Relaxed surfaces of MnTiO3 (R-3)

Miller indices refer to the conventional cell with roughly a = 5.1 Å, c = 14.3 Å. A slab's termination, or an adsorbate's site, needn't be the most stable one. Unless it was free, the lattice is the bulk crystal's, which may come from another functional.

A (0001) slab with H added as an adsorbate (1 H, 4 Mn, 12 O and 4 Ti atoms, net moment 1 μB), relaxed in r2SCAN+U with the first 6 atoms held:
21
Lattice="5.1433 0 0 -2.5716 4.4542 0 0 0 23.4888" pbc="T T F"
Mn 0 0.001 6.571
O 3.233 0.04 7.003
O 0.989 1.636 7.001
O 3.491 2.78 7
Ti -0.001 2.969 7.893
Ti 2.571 1.485 8.253
O -0.895 1.653 9.194
O 1.585 2.861 9.185
O -0.694 4.407 9.192
Mn 2.569 4.452 10.169
Mn -0.001 3.024 10.821
O 0.809 1.391 11.807
O -1.801 3.137 11.881
O 1.014 4.412 11.954
Ti 2.664 1.561 12.776
Ti 0.076 0.209 13.062
O 1.656 0.353 14.08
O 4.227 1.419 14.108
Mn 0.013 3.126 14.173
O 2.011 3.052 14.256
H 2.489 2.707 15.017

A (0001) slab with H added as an adsorbate (1 H, 4 Mn, 12 O and 4 Ti atoms, net moment 1 μB), relaxed in r2SCAN+U with the first 6 atoms held:
21
Lattice="5.1433 0 0 -2.5716 4.4542 0 0 0 23.4888" pbc="T T F"
Mn 0 0.001 6.571
O 3.233 0.04 7.003
O 0.989 1.636 7.001
O 3.491 2.78 7
Ti -0.001 2.969 7.893
Ti 2.571 1.485 8.253
O -0.892 1.655 9.194
O 1.59 2.86 9.183
O -0.699 4.4 9.186
Mn -2.569 4.452 10.169
Mn -0.012 2.958 10.829
O 3.544 0.085 11.783
O 0.948 1.392 11.797
O 3.299 3.044 11.865
Ti 2.639 1.42 12.679
Ti 0.089 0.067 13.12
O 4.165 1.4 14.019
O 1.803 0.297 14.071
O 1.99 2.907 14.279
Mn 0.001 3.026 14.358
H 2.478 2.386 14.925

A (0001) slab with H added as an adsorbate (1 H, 4 Mn, 12 O and 4 Ti atoms, net moment 1 μB), relaxed in r2SCAN+U with the first 6 atoms held:
21
Lattice="5.1433 0 0 -2.5716 4.4542 0 0 0 23.4888" pbc="T T F"
Mn 0 0.001 6.571
O 3.233 0.04 7.003
O 0.989 1.636 7.001
O 3.491 2.78 7
Ti -0.001 2.969 7.893
Ti 2.571 1.485 8.253
O -0.901 1.647 9.197
O 1.589 2.864 9.185
O -0.699 4.404 9.188
Mn -2.568 4.447 10.19
Mn -0.019 3.022 10.802
O 0.766 1.39 11.802
O 3.322 3.15 11.874
O 0.937 4.362 12.041
Ti 2.629 1.584 12.783
Ti 0.043 0.233 13.116
Mn 0.01 3.158 13.907
O 1.615 0.379 14.094
O 4.201 1.456 14.099
O 1.993 3.071 14.254
H 2.428 2.777 15.059

A (0001) slab (4 Mn, 12 O and 4 Ti atoms), relaxed in r2SCAN+U with the first 6 atoms held:
20
Lattice="5.1433 0 0 -2.5716 4.4542 0 0 0 23.4888" pbc="T T F"
Mn 0 0.001 6.571
O 3.233 0.04 7.003
O 0.989 1.636 7.001
O 3.491 2.78 7
Ti -0.001 2.969 7.893
Ti 2.571 1.485 8.253
O -0.894 1.66 9.189
O 1.581 2.851 9.19
O -0.691 4.4 9.187
Mn 0 0.001 10.136
Mn 0.001 2.97 10.853
O 3.563 0.121 11.798
O 0.895 1.312 11.8
O 3.264 3.026 11.802
Ti 2.573 1.486 12.736
Ti 0.002 0.002 13.095
O 1.653 0.192 13.989
O 4.156 1.336 13.987
O 1.911 2.932 13.985
Mn 0.001 2.97 14.417
